Relaxed structures from a DFT study of NH adsorbed on bare Ge(100), with buckled dimers (p(2×2))

They can include metastable forms and reference structures, such as a clean host or a free molecule. Learned potentials proposed many of the starting structures, and made any amorphous part.

A slab (Ge56H17N), relaxed in r2SCAN+rVV10 with the first 32 atoms held:
74
Lattice="11.3135 0 0 0 11.3135 0 0 0 27" pbc="T T F"
H 3.683 0.842 5.007
H 9.322 0.855 5
H 4.815 1.974 5.007
H 10.459 1.992 5
H 0.855 3.665 5
H 6.498 3.683 5.007
H 1.992 4.802 5
H 7.63 4.815 5.007
H 3.665 6.511 5
H 9.34 6.498 5.007
H 4.802 7.649 5
H 10.472 7.63 5.007
H 0.842 9.34 5.007
H 6.511 9.322 5
H 1.974 10.472 5.007
H 7.649 10.459 5
Ge 2.828 0 5.938
Ge 8.485 0 5.938
Ge 0 2.828 5.938
Ge 5.657 2.828 5.938
Ge 2.828 5.657 5.938
Ge 8.485 5.657 5.938
Ge 0 8.485 5.938
Ge 5.657 8.485 5.938
Ge 1.414 1.414 7.353
Ge 7.071 1.414 7.353
Ge 4.243 4.243 7.353
Ge 9.899 4.243 7.353
Ge 1.414 7.071 7.353
Ge 7.071 7.071 7.353
Ge 4.243 9.899 7.353
Ge 9.899 9.899 7.353
Ge 5.648 5.677 8.746
Ge 0.005 0.004 8.769
Ge 8.537 2.783 8.764
Ge 2.786 2.856 8.761
Ge 0.007 5.643 8.761
Ge 2.865 8.459 8.762
Ge 8.43 8.528 8.755
Ge 5.661 11.305 8.761
Ge 4.224 1.429 10.096
Ge 7.108 4.252 10.058
Ge 9.875 7.101 10.068
Ge 1.475 9.918 10.121
Ge 4.259 7.055 10.238
Ge 9.923 1.378 10.272
Ge 1.389 4.242 10.255
Ge 7.033 9.908 10.263
Ge 5.657 2.88 11.407
Ge 11.299 8.513 11.429
Ge 8.515 5.652 11.482
Ge 2.917 11.282 11.566
Ge 0.029 2.789 11.743
Ge 2.817 5.663 11.674
Ge 5.661 8.443 11.723
Ge 8.467 11.298 11.717
Ge 7.052 1.605 12.948
Ge 4.236 4.156 13.009
Ge 1.313 7.129 12.967
Ge 9.879 9.759 13.05
Ge 1.634 1.44 13.123
Ge 9.718 4.117 13.081
Ge 7.255 7.118 13.07
Ge 4.01 9.648 13.122
Ge 6.384 4.985 13.831
Ge 10.524 6.273 13.823
Ge 0.714 10.597 13.842
Ge 5.019 1.019 14.147
Ge 2.23 8.735 14.628
N 4.88 10.568 14.573
Ge 3.203 2.646 14.747
Ge 7.991 3.217 14.669
Ge 8.942 8.058 14.683
H 4.254 10.428 15.367

A slab (Ge56H17N), relaxed in r2SCAN+rVV10 with the first 32 atoms held:
74
Lattice="11.3135 0 0 0 11.3135 0 0 0 27" pbc="T T F"
H 3.683 0.842 5.007
H 9.322 0.855 5
H 4.815 1.974 5.007
H 10.459 1.992 5
H 0.855 3.665 5
H 6.498 3.683 5.007
H 1.992 4.802 5
H 7.63 4.815 5.007
H 3.665 6.511 5
H 9.34 6.498 5.007
H 4.802 7.649 5
H 10.472 7.63 5.007
H 0.842 9.34 5.007
H 6.511 9.322 5
H 1.974 10.472 5.007
H 7.649 10.459 5
Ge 2.828 0 5.938
Ge 8.485 0 5.938
Ge 0 2.828 5.938
Ge 5.657 2.828 5.938
Ge 2.828 5.657 5.938
Ge 8.485 5.657 5.938
Ge 0 8.485 5.938
Ge 5.657 8.485 5.938
Ge 1.414 1.414 7.353
Ge 7.071 1.414 7.353
Ge 4.243 4.243 7.353
Ge 9.899 4.243 7.353
Ge 1.414 7.071 7.353
Ge 7.071 7.071 7.353
Ge 4.243 9.899 7.353
Ge 9.899 9.899 7.353
Ge 2.864 8.459 8.743
Ge 11.291 0.015 8.763
Ge 8.512 2.802 8.772
Ge 2.802 2.854 8.757
Ge 0.007 5.644 8.773
Ge 5.653 5.668 8.756
Ge 8.437 8.534 8.762
Ge 5.672 11.296 8.757
Ge 4.205 1.388 10.083
Ge 7.039 4.198 10.112
Ge 9.849 7.077 10.091
Ge 1.412 9.868 10.073
Ge 4.294 7.103 10.22
Ge 9.903 1.399 10.272
Ge 1.428 4.255 10.255
Ge 7.07 9.936 10.273
Ge 5.633 2.747 11.48
Ge 8.475 5.612 11.493
Ge 11.296 8.47 11.469
Ge 2.875 11.209 11.458
Ge 2.847 5.729 11.644
Ge 0.012 2.838 11.71
Ge 5.662 8.516 11.726
Ge 8.457 0.047 11.767
Ge 4.49 4.404 12.908
Ge 1.44 1.26 13.01
Ge 6.971 1.532 13.12
Ge 9.773 4.197 13.091
Ge 1.468 7.221 13.056
Ge 7.321 7.235 13.068
Ge 9.866 9.76 13.058
Ge 4.187 9.945 13.096
Ge 10.646 6.354 13.84
Ge 0.728 10.439 13.845
Ge 6.633 5.09 13.852
Ge 3.552 1.777 14.125
N 3.633 3.589 14.395
H 2.704 3.994 14.491
Ge 5.378 0.236 14.623
Ge 8.082 3.208 14.688
Ge 9.002 8.086 14.69
Ge 2.5 8.865 14.658

A slab (Ge56H17N), relaxed in r2SCAN+rVV10 with the first 32 atoms held:
74
Lattice="11.3135 0 0 0 11.3135 0 0 0 27" pbc="T T F"
H 3.683 0.842 5.007
H 9.322 0.855 5
H 4.815 1.974 5.007
H 10.459 1.992 5
H 0.855 3.665 5
H 6.498 3.683 5.007
H 1.992 4.802 5
H 7.63 4.815 5.007
H 3.665 6.511 5
H 9.34 6.498 5.007
H 4.802 7.649 5
H 10.472 7.63 5.007
H 0.842 9.34 5.007
H 6.511 9.322 5
H 1.974 10.472 5.007
H 7.649 10.459 5
Ge 2.828 0 5.938
Ge 8.485 0 5.938
Ge 0 2.828 5.938
Ge 5.657 2.828 5.938
Ge 2.828 5.657 5.938
Ge 8.485 5.657 5.938
Ge 0 8.485 5.938
Ge 5.657 8.485 5.938
Ge 1.414 1.414 7.353
Ge 7.071 1.414 7.353
Ge 4.243 4.243 7.353
Ge 9.899 4.243 7.353
Ge 1.414 7.071 7.353
Ge 7.071 7.071 7.353
Ge 4.243 9.899 7.353
Ge 9.899 9.899 7.353
Ge 11.307 0.01 8.76
Ge 8.53 2.784 8.758
Ge 2.788 2.859 8.765
Ge 0.008 5.656 8.751
Ge 5.646 5.668 8.761
Ge 2.875 8.441 8.766
Ge 8.452 8.524 8.754
Ge 5.653 11.307 8.768
Ge 4.19 1.407 10.122
Ge 7.09 4.217 10.076
Ge 9.89 7.097 10.087
Ge 1.442 9.889 10.09
Ge 1.402 4.283 10.232
Ge 7.059 9.92 10.234
Ge 9.926 1.396 10.258
Ge 4.268 7.053 10.27
Ge 5.654 2.823 11.462
Ge 8.482 5.66 11.465
Ge 0.016 8.496 11.468
Ge 2.798 11.282 11.561
Ge 8.476 -0.001 11.697
Ge 11.308 2.878 11.679
Ge 2.814 5.662 11.717
Ge 5.676 8.503 11.697
Ge 7.089 1.551 13.043
Ge 4.223 4.104 13.046
Ge 7.224 7.116 13.049
Ge 9.828 9.701 13.016
Ge 1.568 1.568 13.053
Ge 9.726 4.195 13.051
Ge 1.407 7.198 13.063
Ge 4.114 9.797 13.109
Ge 4.962 0.654 13.806
Ge 6.359 4.975 13.829
Ge 10.581 6.33 13.823
Ge 0.369 10.971 13.955
Ge 3.325 2.388 14.666
Ge 8.027 3.254 14.658
Ge 8.922 8.034 14.682
Ge 2.643 8.543 14.832
N 1.453 10.073 15.086
H 2.042 10.764 15.554
